Relaxed structures: P63/mmc RhTe(10-10) on P42/n Zr3Si(110)

4 cells of RhTe(10-10) on 1 of Zr3Si(110), with [0001] along [001]; the film is strained by −2.9% and −4.6% in the plane and +4.5% along its normal. The learned potential PET-MAD placed the film on the substrate, for up to three pairs of terminations. DFT then relaxed up to 6 Å on each side of the interface, with the rest of the substrate held and the rest of the film rigid, and the same atoms of each slab alone.

The interface (32 Rh, 16 Si, 32 Te and 48 Zr atoms), relaxed in r2SCAN+rVV10:
128
Lattice="5.4323 0 0 0 15.557 0 0 0 43.2" pbc="T T F"
Zr 5.356 3.637 7.189
Zr 2.787 11.416 7.189
Si 4.014 1.304 7.478
Si 4.133 9.082 7.476
Zr 1.315 0.885 8.036
Zr 1.403 8.665 8.036
Si 1.267 5.886 8.084
Si 1.447 13.664 8.084
Zr 4.049 6.508 8.469
Zr 4.099 14.288 8.466
Zr 2.715 3.608 8.597
Zr 0.005 11.387 8.602
Zr 4.25 1.301 10.239
Zr 0.067 4.177 10.176
Zr 3.909 9.078 10.238
Zr 2.652 11.956 10.175
Si 1.587 1.918 10.61
Zr 1.501 6.947 10.639
Si 1.138 9.695 10.611
Zr 1.22 14.725 10.639
Si 4.268 6.512 11.258
Si 3.885 14.29 11.256
Zr 2.893 4.086 11.793
Zr 5.258 11.86 11.791
Zr 2.768 0.812 12.961
Zr 0.181 2.408 13.046
Zr 5.38 8.591 12.961
Zr 2.535 10.186 13.046
Zr 0.181 5.371 13.449
Zr 2.535 13.149 13.449
Zr 2.768 6.966 13.533
Zr 5.38 14.745 13.533
Zr 2.897 3.688 14.728
Zr 5.252 11.466 14.728
Si 4.279 1.267 15.212
Si 3.87 9.046 15.212
Zr 1.509 0.86 15.847
Zr 1.207 8.639 15.847
Si 1.562 5.854 15.869
Si 1.154 13.633 15.869
Zr 0.071 3.605 16.273
Zr 4.226 6.489 16.276
Zr 2.645 11.375 16.267
Zr 3.923 14.268 16.276
Zr 0.085 11.951 17.936
Zr 3.943 1.324 17.973
Zr 2.636 4.187 17.977
Zr 4.188 9.08 18.009
Si 1.17 1.91 18.416
Si 1.532 9.677 18.433
Zr 1.189 6.941 18.485
Zr 1.521 14.729 18.477
Si 3.855 6.544 19.106
Si 4.272 14.335 19.064
Zr 5.264 4.138 19.312
Zr 2.902 11.906 19.293
Zr 5.401 0.773 20.736
Zr 2.724 2.322 20.716
Zr 5.409 10.154 20.75
Zr 2.697 8.533 20.806
Zr 0.321 13.099 20.979
Zr 2.444 5.337 21.157
Zr 5.239 7.054 21.552
Zr 2.95 14.725 21.57
Te 2.88 11.644 22.026
Te 5.253 3.809 22.064
Rh 5.265 14.413 23.115
Te 1.414 1.003 23.242
Rh 4.129 1.57 23.249
Rh 2.184 3.586 23.184
Rh 0.503 11.628 23.217
Te 1.259 8.947 23.298
Rh 4.017 9.544 23.305
Rh 4.041 5.628 23.497
Rh 1.36 6.248 23.468
Rh 2.649 13.377 24.063
Te 3.96 3.583 25.243
Te 3.97 7.574 25.183
Te 4.065 11.452 25.209
Te 3.906 15.334 25.271
Te 1.272 5.65 26.288
Te 1.286 13.415 26.348
Te 1.236 1.775 26.439
Te 1.303 9.546 26.456
Rh 5.348 7.584 27.532
Rh 5.312 15.353 27.532
Rh 2.641 3.69 27.569
Rh 5.354 3.721 27.629
Rh 2.637 7.568 27.562
Rh 5.338 11.461 27.573
Rh 2.632 11.479 27.655
Rh 2.595 15.395 27.65
Te 3.988 1.76 28.835
Te 3.988 5.65 28.835
Te 3.988 9.539 28.835
Te 3.988 13.428 28.835
Te 1.273 3.704 29.949
Te 1.273 7.593 29.949
Te 1.273 11.482 29.949
Te 1.273 15.372 29.949
Rh 2.626 1.756 31.211
Rh 5.347 1.761 31.209
Rh 2.626 5.645 31.211
Rh 5.347 5.65 31.209
Rh 2.626 9.534 31.211
Rh 5.347 9.539 31.209
Rh 2.626 13.424 31.211
Rh 5.347 13.429 31.209
Te 3.989 3.702 32.422
Te 3.989 7.591 32.422
Te 3.989 11.481 32.422
Te 3.989 15.37 32.422
Te 1.272 1.756 33.603
Te 1.272 5.645 33.603
Te 1.272 9.534 33.603
Te 1.272 13.424 33.603
Rh 2.659 3.695 34.699
Rh 5.318 3.704 34.699
Rh 2.659 7.584 34.699
Rh 5.318 7.593 34.699
Rh 2.659 11.473 34.699
Rh 5.318 11.482 34.699
Rh 2.659 15.362 34.699
Rh 5.318 15.371 34.699
Te 3.987 1.756 36.038
Te 3.987 5.645 36.038
Te 3.987 9.534 36.038
Te 3.987 13.423 36.038

The strained slab of P63/mmc RhTe(10-10) alone (32 Rh and 32 Te atoms), relaxed in r2SCAN+rVV10:
64
Lattice="5.4323 0 0 0 15.557 0 0 0 26.88" pbc="T T F"
Te 1.278 3.712 6.85
Te 1.282 7.601 6.864
Te 1.285 11.491 6.877
Te 1.281 15.379 6.863
Rh 2.622 1.774 8.163
Rh 5.37 1.77 8.163
Rh 2.622 5.652 8.164
Rh 5.37 5.651 8.163
Rh 2.623 9.541 8.175
Rh 5.368 9.54 8.168
Rh 2.623 13.442 8.176
Rh 5.367 13.438 8.168
Te 3.995 11.49 9.249
Te 3.996 3.712 9.257
Te 3.995 7.596 9.253
Te 3.995 15.384 9.253
Te 1.281 1.77 10.425
Te 1.281 5.657 10.425
Te 1.283 9.546 10.426
Te 1.283 13.438 10.426
Rh 5.349 3.713 11.607
Rh 2.63 7.6 11.65
Rh 5.352 7.603 11.612
Rh 2.633 11.492 11.643
Rh 5.355 11.492 11.618
Rh 5.351 15.382 11.611
Rh 2.628 3.713 11.655
Rh 2.63 15.383 11.651
Te 3.994 1.769 12.884
Te 3.994 5.658 12.884
Te 3.994 9.548 12.884
Te 3.994 13.437 12.884
Te 1.278 3.713 13.999
Te 1.278 7.602 13.999
Te 1.278 11.491 13.999
Te 1.278 15.38 13.999
Rh 2.631 1.764 15.26
Rh 5.352 1.77 15.259
Rh 2.631 5.654 15.26
Rh 5.352 5.659 15.259
Rh 2.631 9.543 15.26
Rh 5.352 9.548 15.259
Rh 2.631 13.432 15.26
Rh 5.352 13.437 15.259
Te 3.994 3.711 16.471
Te 3.994 7.6 16.471
Te 3.994 11.489 16.471
Te 3.994 15.379 16.471
Te 1.277 1.764 17.653
Te 1.277 5.654 17.653
Te 1.277 9.543 17.653
Te 1.277 13.432 17.653
Rh 2.665 3.703 18.748
Rh 5.323 3.712 18.749
Rh 2.665 7.593 18.748
Rh 5.323 7.601 18.749
Rh 2.665 11.482 18.748
Rh 5.323 11.491 18.749
Rh 2.665 15.371 18.748
Rh 5.323 15.38 18.749
Te 3.992 1.764 20.087
Te 3.992 5.654 20.087
Te 3.992 9.543 20.087
Te 3.992 13.432 20.087

The interface (32 Rh, 16 Si, 32 Te and 48 Zr atoms), relaxed in r2SCAN+rVV10:
128
Lattice="5.4323 0 0 0 15.557 0 0 0 43.2" pbc="T T F"
Zr 2.668 11.973 7.148
Zr 4.152 1.279 7.246
Zr 0.053 4.2 7.151
Zr 3.998 9.053 7.243
Si 1.453 1.847 7.426
Si 1.269 9.623 7.428
Zr 1.503 6.863 7.605
Zr 1.216 14.641 7.604
Si 4.25 6.471 8.084
Si 3.903 14.249 8.084
Zr 2.835 4.019 8.61
Zr 5.328 11.797 8.61
Zr 2.739 0.773 9.798
Zr 5.405 8.553 9.795
Zr 0.082 2.443 9.866
Zr 2.632 10.223 9.867
Zr 0.19 5.349 10.23
Zr 2.52 13.128 10.23
Zr 2.767 6.977 10.355
Zr 5.381 14.756 10.356
Zr 2.875 3.684 11.586
Zr 5.266 11.468 11.584
Si 4.279 1.267 12.043
Si 3.87 9.046 12.043
Zr 1.509 0.86 12.678
Si 1.562 5.854 12.7
Zr 1.207 8.639 12.678
Si 1.154 13.633 12.7
Zr 4.226 6.489 13.107
Zr 3.923 14.268 13.107
Zr 0.052 3.603 13.155
Zr 2.664 11.382 13.155
Zr 3.923 1.289 14.827
Zr 2.664 4.176 14.779
Zr 4.226 9.068 14.827
Zr 0.052 11.954 14.779
Si 1.154 1.924 15.234
Si 1.562 9.703 15.234
Zr 1.207 6.918 15.256
Zr 1.509 14.697 15.256
Si 3.87 6.511 15.891
Si 4.279 14.29 15.891
Zr 5.271 4.091 16.368
Zr 2.881 11.865 16.389
Zr 5.352 0.781 17.59
Zr 2.836 8.609 17.565
Zr 2.503 2.388 17.664
Zr 0.241 10.164 17.684
Zr 2.703 5.328 18.055
Zr 5.404 13.088 18.08
Zr 0.019 6.92 18.162
Zr 2.699 14.673 18.19
Zr 5.39 3.688 19.259
Zr 2.773 11.482 19.333
Si 3.777 1.23 19.741
Si 4.378 9.046 19.792
Si 1.455 5.891 20.343
Si 1.212 13.688 20.342
Zr 1.683 8.553 20.448
Zr 1.06 0.814 20.535
Zr 2.744 3.56 20.979
Zr 4.211 6.491 21.111
Zr 5.385 11.303 21.166
Zr 3.908 14.362 21.172
Rh 3.879 1.442 22.086
Rh 4.608 8.935 22.131
Te 0.074 3.741 22.208
Te 2.594 11.867 22.296
Rh 2.078 5.847 22.69
Rh 0.632 13.68 22.715
Te 1.598 8.397 23.239
Te 1.708 0.592 23.298
Rh 4.847 6.395 23.63
Rh 2.216 3.253 23.711
Rh 3.527 14.291 23.981
Rh 3.368 10.27 24.185
Te 4.957 12.281 24.78
Te 4.059 4.444 25.085
Te 4.589 0.69 25.304
Te 4.454 8.292 25.357
Te 1.673 6.377 26.338
Te 2.064 14.156 26.325
Te 1.714 2.603 26.365
Te 1.951 10.404 26.399
Rh 0.408 12.331 27.296
Rh 0.532 0.429 27.493
Rh 0.446 8.481 27.527
Rh 3.228 0.693 27.575
Rh 3.153 4.546 27.599
Rh 3.132 8.264 27.619
Rh 0.43 4.491 27.708
Rh 3.177 12.273 27.788
Te 4.539 2.558 28.842
Te 4.539 6.448 28.842
Te 4.539 10.337 28.842
Te 4.539 14.226 28.842
Te 1.824 0.613 29.957
Te 1.824 4.502 29.957
Te 1.824 8.391 29.957
Te 1.824 12.28 29.957
Rh 0.465 2.559 31.217
Rh 3.177 2.554 31.218
Rh 0.465 6.448 31.217
Rh 3.177 6.443 31.218
Rh 0.465 10.337 31.217
Rh 3.177 10.332 31.218
Rh 0.465 14.227 31.217
Rh 3.177 14.222 31.218
Te 4.54 0.611 32.429
Te 4.54 4.5 32.429
Te 4.54 8.39 32.429
Te 4.54 12.279 32.429
Te 1.823 2.554 33.611
Te 1.823 6.443 33.611
Te 1.823 10.332 33.611
Te 1.823 14.222 33.611
Rh 0.436 0.612 34.707
Rh 3.21 0.603 34.706
Rh 0.436 4.502 34.707
Rh 3.21 4.493 34.706
Rh 0.436 8.391 34.707
Rh 3.21 8.382 34.706
Rh 0.436 12.28 34.707
Rh 3.21 12.271 34.706
Te 4.537 2.554 36.045
Te 4.537 6.443 36.045
Te 4.537 10.332 36.045
Te 4.537 14.221 36.045

The interface (32 Rh, 16 Si, 32 Te and 48 Zr atoms), relaxed in r2SCAN+rVV10:
128
Lattice="5.4323 0 0 0 15.557 0 0 0 43.2" pbc="T T F"
Zr 2.83 0.613 7.11
Zr 5.299 8.398 7.103
Zr 0.412 2.328 7.356
Zr 2.289 10.094 7.357
Zr 2.654 7.061 7.621
Zr 0.064 14.838 7.619
Zr 0.002 5.36 7.784
Zr 2.696 13.145 7.775
Zr 2.834 3.683 8.729
Zr 5.308 11.466 8.728
Si 4.295 1.264 9.309
Si 3.849 9.043 9.309
Zr 1.544 0.858 9.943
Zr 1.168 8.632 9.941
Si 1.55 5.846 9.966
Si 1.162 13.626 9.967
Zr 0.04 3.598 10.403
Zr 4.181 6.498 10.359
Zr 2.669 11.374 10.396
Zr 3.963 14.277 10.36
Zr 3.923 1.289 12.098
Zr 2.664 4.176 12.05
Zr 4.226 9.068 12.098
Zr 0.052 11.954 12.05
Si 1.154 1.924 12.505
Zr 1.207 6.918 12.527
Si 1.562 9.703 12.505
Zr 1.509 14.697 12.527
Si 3.87 6.511 13.163
Si 4.279 14.29 13.163
Zr 5.252 4.091 13.646
Zr 2.897 11.869 13.646
Zr 5.38 0.812 14.841
Zr 2.768 8.591 14.841
Zr 2.535 2.408 14.926
Zr 0.181 10.186 14.926
Zr 2.535 5.371 15.329
Zr 0.181 13.149 15.329
Zr 5.38 6.966 15.414
Zr 2.768 14.745 15.414
Zr 5.2 3.736 16.537
Zr 2.948 11.514 16.536
Si 3.899 1.355 17.208
Si 4.249 9.134 17.209
Si 1.183 5.82 17.706
Si 1.532 13.598 17.706
Zr 1.242 0.852 17.77
Zr 1.474 8.631 17.771
Zr 3.941 6.534 17.987
Zr 4.207 14.312 17.986
Zr 2.754 3.687 18.515
Zr 5.393 11.466 18.516
Zr 0.042 3.906 19.682
Zr 2.673 11.684 19.681
Zr 4.201 0.916 20.183
Si 1.54 1.782 20.228
Zr 1.297 6.668 20.246
Zr 3.946 8.694 20.184
Si 1.174 9.561 20.228
Zr 1.417 14.446 20.246
Si 3.848 5.907 20.554
Si 4.301 13.685 20.553
Zr 3.048 3.552 21.815
Zr 5.099 11.331 21.817
Rh 0.017 2.145 22.214
Rh 2.696 9.921 22.215
Rh 3.03 7.189 22.43
Rh 5.113 14.97 22.429
Te 0.601 4.662 22.537
Te 2.115 12.439 22.535
Te 0.534 8.176 22.65
Te 2.176 0.397 22.65
Rh 3.088 2.32 24.132
Rh 5.053 10.098 24.134
Rh 4.984 6.306 24.197
Rh 3.16 14.086 24.198
Te 4.653 0.432 24.974
Te 3.488 8.208 24.974
Te 3.883 4.352 25.409
Te 4.258 12.13 25.41
Te 1.487 2.354 26.39
Te 1.127 6.297 26.373
Te 1.221 10.132 26.391
Te 1.582 14.076 26.372
Rh 0.029 0.411 27.532
Rh 2.678 8.188 27.533
Rh 5.377 4.218 27.554
Rh 2.764 11.997 27.553
Rh 2.642 4.403 27.692
Rh 0.066 12.183 27.692
Rh 2.752 0.439 27.786
Rh 5.388 8.218 27.786
Te 4.07 2.37 28.884
Te 4.07 6.259 28.884
Te 4.07 10.148 28.884
Te 4.07 14.038 28.884
Te 1.355 0.424 29.998
Te 1.355 4.313 29.998
Te 1.355 8.203 29.998
Te 1.355 12.092 29.998
Rh 2.708 2.365 31.26
Rh 5.428 2.37 31.258
Rh 2.708 6.255 31.26
Rh 5.428 6.26 31.258
Rh 2.708 10.144 31.26
Rh 5.428 10.149 31.258
Rh 2.708 14.033 31.26
Rh 5.428 14.038 31.258
Te 4.07 0.422 32.471
Te 4.07 4.312 32.471
Te 4.07 8.201 32.471
Te 4.07 12.09 32.471
Te 1.353 2.365 33.653
Te 1.353 6.254 33.653
Te 1.353 10.144 33.653
Te 1.353 14.033 33.653
Rh 2.741 0.415 34.748
Rh 5.4 0.424 34.748
Rh 2.741 4.304 34.748
Rh 5.4 4.313 34.748
Rh 2.741 8.193 34.748
Rh 5.4 8.202 34.748
Rh 2.741 12.083 34.748
Rh 5.4 12.091 34.748
Te 4.068 2.365 36.087
Te 4.068 6.254 36.087
Te 4.068 10.144 36.087
Te 4.068 14.033 36.087
